Relaxed point defects in Te9Bi7Y8 (Pmm2)

Each is one defect in a periodic cell, named by the atoms that it adds and removes. Nearby atoms may have rearranged, and its site needn't be the most stable one. Unless it was free, the lattice is the bulk crystal's, which may come from another functional.

One interstitial H atom (Bi14HTe18Y16), relaxed in r2SCAN+rVV10 with the lattice free:
49
Lattice="0 8.7565 0 0 0 9.2513 17.5225 -21.8911 0" pbc="T T T"
Bi 8.763 -8.758 0.229
Y 15.356 -13.136 2.548
Y 2.17 4.377 2.548
Y 15.354 -17.514 2.56
Y 10.941 -13.136 2.559
Y 11.101 -8.758 2.641
Y 6.585 -4.38 2.559
Y 2.172 -0.002 2.56
Y 6.425 -0.002 2.641
Te 13.179 -15.304 3.43
Te 13.179 -10.968 3.43
Te 8.763 -10.902 3.4
Te 8.763 -6.614 3.4
Te 4.347 -2.212 3.43
Te 0.002 2.188 3.419
Te 4.347 2.209 3.43
Te 0.002 6.566 3.419
Te 15.354 -17.514 5.75
Te 10.947 -13.136 5.73
Te 15.365 -13.136 5.747
Te 6.579 -4.38 5.73
Te 2.172 -0.002 5.75
Te 2.161 4.377 5.747
Te 11.011 -8.758 5.754
Te 6.515 -0.002 5.754
Y 13.164 -15.313 6.596
Y 13.164 -10.959 6.596
Y 8.763 -10.927 6.577
Y 8.763 -6.589 6.577
Y 4.362 -2.203 6.596
Y 0.002 2.188 6.629
Y 4.362 2.199 6.596
Y 0.002 6.566 6.629
H 8.763 -8.758 7.548
Te 17.488 -17.514 9.219
Bi 15.302 -15.31 9.22
Bi 13.136 -13.136 9.199
Bi 15.302 -10.963 9.22
Bi 10.946 -10.942 9.202
Bi 13.182 -8.758 9.217
Bi 6.581 -6.574 9.202
Bi 10.946 -6.574 9.202
Bi 4.39 -4.38 9.199
Bi 8.763 -4.38 9.19
Bi 2.224 -2.206 9.22
Bi 6.581 -2.185 9.202
Te 0.038 -0.002 9.219
Bi 4.344 -0.002 9.217
Bi 2.224 2.203 9.22
